Relaxed crystal structures

FeIr (P-6m2), relaxed in r2SCAN:
{"group": "P-6m2", "cell": {"a": 2.69, "c": 4.223}, "sites": [["Fe", "1a", 0, 0, 0], ["Ir", "1d", "1/3", "2/3", 0.5]]}
